Relaxed structures: Fm-3m ScB12(111) on R-3c Ga2O3(0001)

1 cell of ScB12(111) on 1 of Ga2O3(0001), with [01-1] along [1-210]; the film is strained by −4.7% and −4.7% in the plane and +0.3% along its normal. The learned potential PET-MAD placed the film on the substrate, for up to three pairs of terminations. DFT then relaxed up to 6 Å on each side of the interface, with the rest of the substrate held and the rest of the film rigid, and the same atoms of each slab alone.

The interface (36 B, 16 Ga, 24 O and 3 Sc atoms), relaxed in r2SCAN+rVV10:
79
Lattice="4.9855 0 0 -2.4927 4.3175 0 0 0 43.2" pbc="T T F"
Ga 0 2.878 6.617
O 1.554 0.06 6.751
O 4.155 1.317 6.752
O 1.766 2.94 6.75
Ga 2.492 1.438 7.64
Ga 4.985 0 7.994
O 3.268 0.106 8.99
O 0.952 1.434 8.991
O 3.258 2.776 8.99
Ga -0.001 2.879 9.847
Ga 2.493 1.44 10.41
O -0.756 1.568 11.241
O 1.513 2.878 11.241
O -0.756 4.188 11.241
Ga 0 0 12.065
Ga 0 2.878 12.653
O 3.473 0 13.478
O 0.756 1.31 13.478
O -1.736 3.008 13.478
Ga 2.493 1.439 14.302
Ga 0 0 14.89
O 1.736 0.129 15.715
O 4.005 1.439 15.715
O 1.736 2.749 15.715
Ga 0 2.878 16.539
Ga 2.493 1.439 17.127
O 0.751 1.566 17.922
O -1.502 2.879 17.951
O 0.759 4.204 17.969
Ga 0.013 0.005 18.763
Ga 0 2.89 19.36
O 1.734 2.928 20.117
O 1.461 0.018 20.191
O -0.71 1.328 20.224
Ga 2.541 1.399 21.011
Ga 2.397 4.252 21.584
O 0.637 4.303 22.181
O 3.036 2.688 22.35
O 0.562 1.216 23.056
Ga -0.263 2.942 23.086
B 1.039 0.949 24.448
B -0.52 3.842 24.856
B 2.588 1.03 25.051
Sc 1.96 3.421 25.459
B 0.273 1.458 25.96
B 3.604 1.458 26.235
B -0.446 2.978 26.274
B 0.971 2.126 27.402
B 0.119 0.577 27.461
B 2.602 2.094 27.532
B -1.546 3.501 27.568
B 3.411 0.648 27.816
B 0.104 3.536 27.825
B 3.563 2.44 29.011
B -0.483 0.96 29.087
B 0.347 2.407 29.081
Sc 1.977 0.49 29.795
B 4.464 0.041 30.488
B 1.122 2.874 30.492
B 2.835 2.878 30.495
B 0.325 0.51 31.934
B 3.622 0.508 31.937
B 1.139 1.904 31.935
B 2.824 1.91 31.938
B -1.321 3.369 31.94
B 0.292 3.362 31.942
B 1.948 2.384 33.356
B -2.14 3.848 33.406
B 1.142 3.9 33.406
Sc -0.531 1.935 33.968
B 1.95 1.442 34.709
B 2.897 0.042 34.863
B -1.404 4.278 34.88
B 0.961 1.508 36.08
B 0.191 3.019 36.087
B 2.807 1.478 36.192
B -1.482 2.971 36.249
B 0.242 0.09 36.531
B 3.538 0.027 36.573

The strained slab of Fm-3m ScB12(111) alone (36 B and 3 Sc atoms), relaxed in r2SCAN+rVV10:
39
Lattice="4.9855 0 0 -2.4927 4.3175 0 0 0 25.6" pbc="T T F"
B 1.17 1.023 6.904
B 2.747 0.974 6.934
B -0.584 3.939 6.989
Sc 1.969 3.434 7.578
B 0.312 1.502 8.22
B 3.636 1.452 8.221
B -0.575 2.962 8.309
B 1.17 2.085 9.604
B 2.791 2.09 9.59
B 0.332 0.608 9.742
B 3.601 0.59 9.738
B 0.308 3.508 9.741
B -1.362 3.529 9.76
B 0.366 2.44 11.135
B -1.395 2.462 11.137
B -0.538 0.991 11.181
Sc 1.969 0.521 11.873
B 4.456 0.071 12.566
B 1.114 2.905 12.569
B 2.827 2.909 12.572
B 0.317 0.541 14.011
B 3.615 0.539 14.015
B 1.131 1.935 14.012
B 2.816 1.941 14.015
B -1.329 3.4 14.018
B 0.285 3.393 14.02
B 1.94 2.415 15.434
B -2.148 3.879 15.484
B 1.134 3.931 15.483
Sc -0.539 1.966 16.046
B 1.943 1.473 16.787
B 2.889 0.073 16.941
B -1.412 4.309 16.958
B 0.953 1.539 18.157
B 0.183 3.05 18.165
B 2.799 1.509 18.27
B -1.489 3.002 18.327
B 0.234 0.121 18.608
B 3.53 0.058 18.651

The interface (36 B, 16 Ga, 24 O and 3 Sc atoms), relaxed in r2SCAN+rVV10:
79
Lattice="4.9855 0 0 -2.4927 4.3175 0 0 0 43.2" pbc="T T F"
Ga 0 2.878 6.672
O 1.554 0.06 6.807
O 4.155 1.317 6.807
O 1.766 2.94 6.806
Ga 2.492 1.438 7.696
Ga 4.985 0 8.049
O 3.268 0.106 9.045
O 0.952 1.434 9.047
O 3.258 2.776 9.045
Ga -0.001 2.879 9.902
Ga 2.493 1.44 10.465
O -0.756 1.568 11.296
O 1.513 2.878 11.296
O -0.756 4.188 11.296
Ga 0 0 12.12
Ga 0 2.878 12.709
O 3.473 0 13.533
O 0.756 1.31 13.533
O -1.736 3.008 13.533
Ga 2.493 1.439 14.357
Ga 0 0 14.946
O 1.736 0.129 15.77
O 4.005 1.439 15.77
O 1.736 2.749 15.77
Ga 0 2.878 16.594
Ga 2.493 1.439 17.183
O 0.748 1.575 17.975
O -1.513 2.881 18.009
O 0.755 4.19 18.012
Ga 0.007 0.015 18.795
Ga -0.019 2.885 19.431
O 1.478 0.037 20.228
O 4.238 1.29 20.236
O 1.714 2.914 20.213
Ga 2.537 1.405 21.126
Ga 2.389 4.237 21.575
O 3.162 0.018 22.324
O 3.187 2.763 22.358
O 0.687 1.319 22.808
Ga -0.207 3.021 23.256
B 1.05 0.965 24.111
B 2.405 1.539 24.95
B -0.065 0.114 25.233
B 3.269 2.935 25.17
B 3.253 0.037 25.286
B -0.086 2.881 25.53
B 0.609 1.343 26.412
B 2.312 0.967 26.576
B -1.344 3.92 26.557
Sc 1.374 3.454 27.494
B 3.068 1.454 28.006
B -0.205 1.625 28.001
B -1.229 3.046 28.017
B -0.267 0.579 29.474
B 3.033 0.573 29.47
B 0.574 2.038 29.476
B 2.187 2.03 29.478
B -1.961 3.494 29.472
B -0.273 3.496 29.469
B 3.872 1.05 30.917
B -0.26 2.535 30.92
B 3.015 2.531 30.922
Sc 1.379 0.598 31.616
B 3.868 0.15 32.308
B 0.52 2.986 32.313
B 2.235 2.984 32.317
B -0.265 0.613 33.749
B 0.542 2.01 33.749
B 3.031 0.615 33.76
B 2.225 2.012 33.76
B -1.918 3.47 33.767
B -0.304 3.469 33.767
B 1.375 2.502 35.207
B 0.532 3.966 35.22
B 2.218 3.968 35.212
Sc -1.116 2.036 35.742
B 0.575 0.144 36.535
B 2.168 0.146 36.537
B 1.37 1.524 36.536

The strained slab of Fm-3m ScB12(111) alone (36 B and 3 Sc atoms), relaxed in r2SCAN+rVV10:
39
Lattice="4.9855 0 0 -2.4927 4.3175 0 0 0 25.6" pbc="T T F"
B 0.322 1.93 6.965
B -0.361 3.435 7.016
B 2.002 1.969 7.198
B 2.933 3.288 7.24
B 3.001 0.421 7.403
B -0.258 0.476 7.593
B 0.666 1.451 8.642
B -1.197 4.117 8.586
B 2.359 1.229 8.768
Sc 1.44 3.639 9.57
B -0.141 1.855 10.124
B -1.109 3.27 10.097
B 3.127 1.718 10.15
B -0.19 0.797 11.583
B 3.11 0.791 11.58
B 2.264 2.249 11.588
B 0.65 2.257 11.586
B -1.885 3.713 11.582
B -0.197 3.715 11.579
B 3.948 1.268 13.027
B -0.183 2.754 13.03
B 3.091 2.75 13.032
Sc 1.455 0.817 13.726
B 3.945 0.368 14.418
B 0.596 3.205 14.423
B 2.312 3.202 14.427
B -0.189 0.831 15.859
B 3.107 0.833 15.87
B 0.618 2.228 15.859
B 2.302 2.231 15.87
B -1.841 3.688 15.876
B -0.228 3.688 15.877
B 1.452 2.72 17.317
B 0.608 4.185 17.33
B 2.295 4.187 17.321
Sc -1.04 2.254 17.852
B 0.652 0.363 18.645
B 2.245 0.365 18.647
B 1.446 1.743 18.646
